Relaxed structures: I41/amd Sn(100) on Pa-3 PdSb2(110)

6 cells of Sn(100) on 2 of PdSb2(110), with [001] along [001]; the film is strained by +4.9% and +1.9% in the plane and −3.5% along its normal. The learned potential PET-MAD placed the film on the substrate, for up to three pairs of terminations. DFT then relaxed up to 6 Å on each side of the interface, with the rest of the substrate held and the rest of the film rigid, and the same atoms of each slab alone.

The interface (Pd24Sb48Sn48), relaxed in r2SCAN+rVV10:
120
Lattice="6.4948 0 0 0 18.3701 0 0 0 38.4" pbc="T T F"
Sb 5.562 7.727 7.547
Sb 5.562 16.912 7.547
Sb 2.937 0.08 7.708
Sb 2.937 9.265 7.708
Sb 1.048 3.631 8.815
Sb 1.048 12.816 8.815
Sb 5.732 1.179 8.919
Sb 5.732 10.364 8.919
Pd 3.31 2.295 9.041
Pd 3.325 7.045 9.004
Pd 3.31 11.48 9.041
Pd 3.325 16.23 9.004
Sb 0.78 6.939 9.828
Sb 0.78 16.124 9.828
Sb 4.112 4.688 9.909
Sb 4.112 13.873 9.909
Pd 0.043 4.621 11.132
Pd 0.043 13.806 11.132
Pd 6.472 0.016 11.227
Sb 2.37 1.169 11.203
Pd 6.472 9.201 11.227
Sb 2.37 10.354 11.203
Sb 4.066 8.078 11.282
Sb 4.066 17.263 11.282
Sb 5.674 2.357 12.313
Sb 2.484 4.607 12.257
Sb 5.674 11.542 12.313
Sb 2.484 13.792 12.257
Pd 3.247 2.296 13.482
Sb 5.674 5.728 13.482
Pd 3.247 6.889 13.482
Sb 0.821 8.05 13.482
Pd 3.247 11.481 13.482
Sb 5.674 14.913 13.482
Pd 3.247 16.074 13.482
Sb 0.821 17.235 13.482
Sb 4.068 0 14.617
Sb 0.821 2.296 14.643
Sb 4.068 9.185 14.617
Sb 0.821 11.481 14.643
Sb 4.063 3.432 15.79
Pd 6.492 4.599 15.777
Sb 2.428 5.739 15.763
Pd 6.491 9.183 15.784
Sb 4.065 12.615 15.794
Pd 0 13.782 15.779
Sb 2.431 14.922 15.763
Pd 6.49 18.365 15.783
Sb 5.696 6.881 16.943
Sb 2.412 9.159 16.921
Sb 5.696 16.061 16.943
Sb 2.411 18.338 16.918
Sb 5.653 1.163 18.063
Pd 3.222 2.294 18.052
Sb 0.808 3.464 18.055
Pd 3.248 6.851 18.055
Sb 5.656 10.349 18.07
Pd 3.227 11.484 18.062
Sb 0.811 12.651 18.06
Pd 3.252 16.033 18.056
Sb 4.035 4.556 19.295
Sb 0.851 6.823 19.267
Sb 4.045 13.743 19.311
Sb 0.854 16.006 19.264
Sb 2.383 1.069 20.261
Sb 4.119 8.033 20.286
Pd 6.474 9.177 20.332
Sb 2.392 10.251 20.27
Sb 4.117 17.23 20.276
Pd 6.472 18.359 20.325
Pd 6.476 4.515 20.374
Pd -0.001 13.704 20.385
Sn 2.34 4.614 21.61
Sn 2.356 13.807 21.642
Sn 6.062 2.226 21.823
Sn 6.101 11.415 21.849
Sn 3.24 2.19 22.786
Sn 5.909 5.365 22.843
Sn 2.965 7.171 22.836
Sn 0.07 8.216 22.797
Sn 3.266 11.378 22.793
Sn 5.889 14.567 22.834
Sn 3.024 16.369 22.829
Sn 0.143 17.394 22.787
Sn 0.93 2.046 24.637
Sn 0.985 11.237 24.695
Sn 1.198 5.016 25.302
Sn 4.264 5.031 25.318
Sn 4.59 8.112 25.258
Sn 1.281 14.222 25.315
Sn 4.599 17.301 25.258
Sn 4.4 14.213 25.392
Sn 4.539 1.963 25.513
Sn 1.348 8.289 25.514
Sn 4.587 11.142 25.493
Sn 1.374 17.497 25.524
Sn 2.874 2.022 28.157
Sn 6.122 2.022 28.157
Sn 3.068 5.08 28.157
Sn 6.316 5.08 28.157
Sn 2.874 8.145 28.157
Sn 6.122 8.145 28.157
Sn 3.068 11.203 28.157
Sn 6.316 11.203 28.157
Sn 2.874 14.269 28.157
Sn 6.122 14.269 28.157
Sn 3.068 17.327 28.157
Sn 6.316 17.327 28.157
Sn 1.334 2.031 30.821
Sn 4.581 2.031 30.821
Sn 1.356 5.094 30.822
Sn 4.603 5.094 30.822
Sn 1.334 8.154 30.821
Sn 4.581 8.154 30.821
Sn 1.356 11.217 30.822
Sn 4.603 11.217 30.822
Sn 1.334 14.278 30.821
Sn 4.581 14.278 30.821
Sn 1.356 17.34 30.822
Sn 4.603 17.34 30.822

The strained slab of I41/amd Sn(100) alone (Sn48), relaxed in r2SCAN+rVV10:
48
Lattice="6.4948 0 0 0 18.3701 0 0 0 21.6" pbc="T T F"
Sn 3.011 1.991 6.727
Sn 6.258 1.991 6.727
Sn 3.022 5.052 6.728
Sn 6.271 5.053 6.727
Sn 3.01 8.114 6.725
Sn 6.255 8.113 6.729
Sn 3.02 11.176 6.731
Sn 6.272 11.176 6.725
Sn 3.007 14.237 6.725
Sn 6.255 14.237 6.73
Sn 3.022 17.299 6.728
Sn 6.269 17.299 6.726
Sn 1.409 1.985 9.416
Sn 4.655 1.985 9.416
Sn 1.381 5.048 9.416
Sn 4.63 5.048 9.416
Sn 1.409 8.108 9.415
Sn 4.653 8.109 9.416
Sn 1.379 11.17 9.418
Sn 4.631 11.171 9.415
Sn 1.407 14.232 9.416
Sn 4.65 14.232 9.416
Sn 1.379 17.294 9.415
Sn 4.629 17.294 9.416
Sn 2.927 1.983 12.244
Sn 6.174 1.983 12.244
Sn 3.121 5.041 12.244
Sn 6.368 5.041 12.244
Sn 2.927 8.106 12.244
Sn 6.174 8.106 12.244
Sn 3.121 11.164 12.244
Sn 6.368 11.164 12.244
Sn 2.927 14.229 12.244
Sn 6.174 14.229 12.244
Sn 3.121 17.288 12.244
Sn 6.368 17.288 12.244
Sn 1.386 1.992 14.908
Sn 4.634 1.992 14.908
Sn 1.408 5.055 14.909
Sn 4.655 5.055 14.909
Sn 1.386 8.115 14.908
Sn 4.634 8.115 14.908
Sn 1.408 11.178 14.909
Sn 4.655 11.178 14.909
Sn 1.386 14.239 14.908
Sn 4.634 14.239 14.908
Sn 1.408 17.301 14.909
Sn 4.655 17.301 14.909

The interface (Pd24Sb48Sn48), relaxed in r2SCAN+rVV10:
120
Lattice="6.4948 0 0 0 18.3701 0 0 0 38.4" pbc="T T F"
Sb 5.524 7.77 7.397
Sb 5.524 16.955 7.397
Sb 0.857 3.512 8.424
Sb 0.857 12.697 8.424
Sb 5.535 1.199 8.664
Pd 3.189 2.413 8.735
Pd 3.329 7.104 8.685
Sb 5.535 10.384 8.664
Pd 3.189 11.598 8.735
Pd 3.329 16.289 8.685
Sb 4.113 4.747 9.495
Sb 0.802 6.965 9.51
Sb 4.113 13.932 9.495
Sb 0.802 16.15 9.51
Sb 2.36 1.177 10.828
Pd 0.008 4.651 10.752
Sb 2.36 10.362 10.828
Pd 0.008 13.836 10.752
Pd 6.478 0.045 10.908
Sb 4.081 8.11 10.937
Pd 6.478 9.23 10.908
Sb 4.081 17.295 10.937
Sb 2.476 4.612 11.868
Sb 2.476 13.797 11.868
Sb 5.673 2.391 11.958
Sb 5.673 11.576 11.958
Pd 3.247 2.296 13.121
Sb 5.674 5.728 13.121
Pd 3.247 6.889 13.121
Sb 0.821 8.05 13.121
Pd 3.247 11.481 13.121
Sb 5.674 14.913 13.121
Pd 3.247 16.074 13.121
Sb 0.821 17.235 13.121
Sb 4.068 0 14.256
Sb 0.821 2.296 14.282
Sb 4.068 9.185 14.256
Sb 0.821 11.481 14.282
Pd 0 0 15.417
Sb 4.068 3.432 15.417
Pd 0 4.593 15.417
Sb 2.426 5.753 15.417
Pd 0 9.185 15.417
Sb 4.068 12.617 15.417
Pd 0 13.777 15.417
Sb 2.426 14.938 15.417
Sb 5.724 6.892 16.626
Sb 2.417 9.133 16.576
Sb 5.706 16.073 16.622
Sb 2.405 18.296 16.555
Pd 3.236 2.257 17.617
Sb 5.649 1.129 17.728
Sb 0.809 3.424 17.654
Pd 3.263 6.84 17.734
Sb 5.67 10.319 17.737
Pd 3.252 11.456 17.671
Sb 0.826 12.615 17.675
Pd 3.256 16.033 17.747
Sb 4.15 4.527 18.839
Sb 4.146 13.725 18.878
Sb 0.867 6.827 18.988
Sb 0.843 16.024 18.982
Sb 2.369 1.003 19.763
Sb 2.444 10.211 19.884
Pd 6.461 0.009 20.034
Pd 0.008 4.468 20.043
Sb 4.163 7.944 20.037
Pd 0.018 9.19 20.024
Pd 0.011 13.671 20.063
Sb 4.131 17.145 20.075
Sb 2.349 3.834 20.917
Sb 2.368 13.327 21.034
Sn 5.96 2.201 21.557
Sn 5.995 11.388 21.564
Sn 6.045 5.441 22.52
Sn 6.049 14.647 22.547
Sn 6.448 8.332 22.594
Sn 6.393 17.556 22.651
Sn 2.985 8.275 22.808
Sn 3.332 11.218 22.803
Sn 2.89 17.683 22.819
Sn 3.478 2.16 23.123
Sn 3.159 5.424 23.171
Sn 3.199 14.881 23.226
Sn 0.749 2.202 24.427
Sn 0.739 11.366 24.404
Sn 1.008 5.107 25.229
Sn 1.034 14.258 25.207
Sn 0.998 8.509 25.483
Sn 4.44 17.571 25.533
Sn 1.102 17.729 25.549
Sn 4.347 8.367 25.553
Sn 4.502 11.441 25.726
Sn 4.482 5.308 25.803
Sn 4.559 14.474 25.784
Sn 4.613 2.277 25.851
Sn 3.01 2.287 28.384
Sn 6.257 2.287 28.384
Sn 2.816 5.352 28.383
Sn 6.063 5.352 28.383
Sn 3.01 8.41 28.384
Sn 6.257 8.41 28.384
Sn 2.816 11.475 28.383
Sn 6.063 11.475 28.383
Sn 3.01 14.534 28.384
Sn 6.257 14.534 28.384
Sn 2.816 17.599 28.383
Sn 6.063 17.599 28.383
Sn 1.297 2.3 31.049
Sn 4.544 2.3 31.049
Sn 1.275 5.361 31.048
Sn 4.522 5.361 31.048
Sn 1.297 8.424 31.049
Sn 4.544 8.424 31.049
Sn 1.275 11.484 31.048
Sn 4.522 11.484 31.048
Sn 1.297 14.547 31.049
Sn 4.544 14.547 31.049
Sn 1.275 17.608 31.048
Sn 4.522 17.608 31.048

The interface (Pd24Sb48Sn48), relaxed in r2SCAN+rVV10:
120
Lattice="6.4948 0 0 0 18.3701 0 0 0 35.84" pbc="T T F"
Sb 4.124 3.426 6.501
Sb 4.124 12.611 6.501
Sb 2.329 5.694 6.557
Sb 2.329 14.879 6.557
Pd 0.186 0.031 6.741
Pd 6.419 4.656 6.718
Pd 0.186 9.216 6.741
Pd 6.419 13.841 6.718
Sb 5.53 7.008 7.427
Sb 2.709 9.177 7.381
Sb 5.53 16.193 7.427
Sb 2.709 18.362 7.381
Sb 5.715 1.158 8.817
Pd 3.298 2.26 8.79
Sb 0.918 3.454 8.761
Pd 3.195 6.923 8.791
Sb 5.715 10.344 8.817
Pd 3.298 11.445 8.79
Sb 0.918 12.639 8.761
Pd 3.195 16.108 8.791
Sb 0.716 6.918 9.785
Sb 0.716 16.103 9.785
Sb 4.075 4.617 9.863
Sb 4.075 13.802 9.863
Sb 2.425 1.13 11.047
Pd 0.007 4.61 11.029
Sb 2.425 10.315 11.047
Pd 0.007 13.795 11.029
Sb 4.06 8.014 11.056
Pd 6.487 9.169 11.074
Sb 4.06 17.199 11.056
Pd 6.487 18.354 11.074
Sb 5.674 2.296 12.183
Sb 2.426 4.593 12.209
Sb 5.674 11.481 12.183
Sb 2.426 13.777 12.209
Pd 3.247 2.296 13.344
Sb 5.674 5.728 13.344
Pd 3.247 6.889 13.344
Sb 0.821 8.05 13.344
Pd 3.247 11.481 13.344
Sb 5.674 14.913 13.344
Pd 3.247 16.074 13.344
Sb 0.821 17.235 13.344
Sb 0.84 2.25 14.487
Sb 0.843 11.431 14.484
Sb 4.047 0.005 14.552
Sb 4.048 9.19 14.553
Sb 4.085 3.394 15.649
Pd 0.005 4.561 15.593
Sb 2.442 5.712 15.578
Sb 4.101 12.575 15.641
Pd 0.02 13.743 15.585
Sb 2.46 14.892 15.576
Pd 0.014 9.173 15.676
Pd 0.013 18.355 15.674
Sb 5.681 6.894 16.802
Sb 5.7 16.07 16.79
Sb 2.402 9.118 16.909
Sb 2.4 18.294 16.907
Sb 0.823 3.315 17.808
Sb 0.85 12.509 17.796
Pd 3.282 6.815 17.94
Pd 3.312 15.994 17.933
Pd 3.228 2.22 17.982
Pd 3.256 11.41 17.982
Sb 5.588 1.013 18.077
Sb 5.617 10.205 18.083
Sb 4.235 4.49 18.915
Sb 0.962 6.191 18.935
Sb 4.25 13.672 18.93
Sb 0.989 15.368 18.911
Sn 2.938 1.413 20.659
Sn 3.273 7.561 20.672
Sn 2.959 10.64 20.651
Sn 3.364 16.72 20.653
Sn 6.4 1.145 21.006
Sn 6.451 10.362 21.014
Sn 6.301 4.196 21.109
Sn 6.257 13.397 21.149
Sn 6.21 7.396 21.335
Sn 6.311 16.549 21.347
Sn 2.878 4.403 21.486
Sn 2.84 13.667 21.49
Sn 4.624 1.255 23.636
Sn 4.519 10.449 23.557
Sn 1.585 7.322 23.653
Sn 1.438 1.226 23.886
Sn 4.704 4.315 23.863
Sn 1.333 10.384 23.929
Sn 4.679 13.492 23.879
Sn 1.408 16.514 23.852
Sn 4.437 16.538 23.912
Sn 4.583 7.362 23.987
Sn 1.3 4.304 24.065
Sn 1.282 13.465 24.073
Sn 2.878 1.238 26.673
Sn 6.126 1.238 26.673
Sn 3.072 4.297 26.674
Sn 6.32 4.297 26.674
Sn 2.878 7.362 26.673
Sn 6.126 7.362 26.673
Sn 3.072 10.42 26.674
Sn 6.32 10.42 26.674
Sn 2.878 13.485 26.673
Sn 6.126 13.485 26.673
Sn 3.072 16.543 26.674
Sn 6.32 16.543 26.674
Sn 1.338 1.248 29.338
Sn 4.585 1.248 29.338
Sn 1.36 4.31 29.339
Sn 4.607 4.31 29.339
Sn 1.338 7.371 29.338
Sn 4.585 7.371 29.338
Sn 1.36 10.434 29.339
Sn 4.607 10.434 29.339
Sn 1.338 13.494 29.338
Sn 4.585 13.494 29.338
Sn 1.36 16.557 29.339
Sn 4.607 16.557 29.339
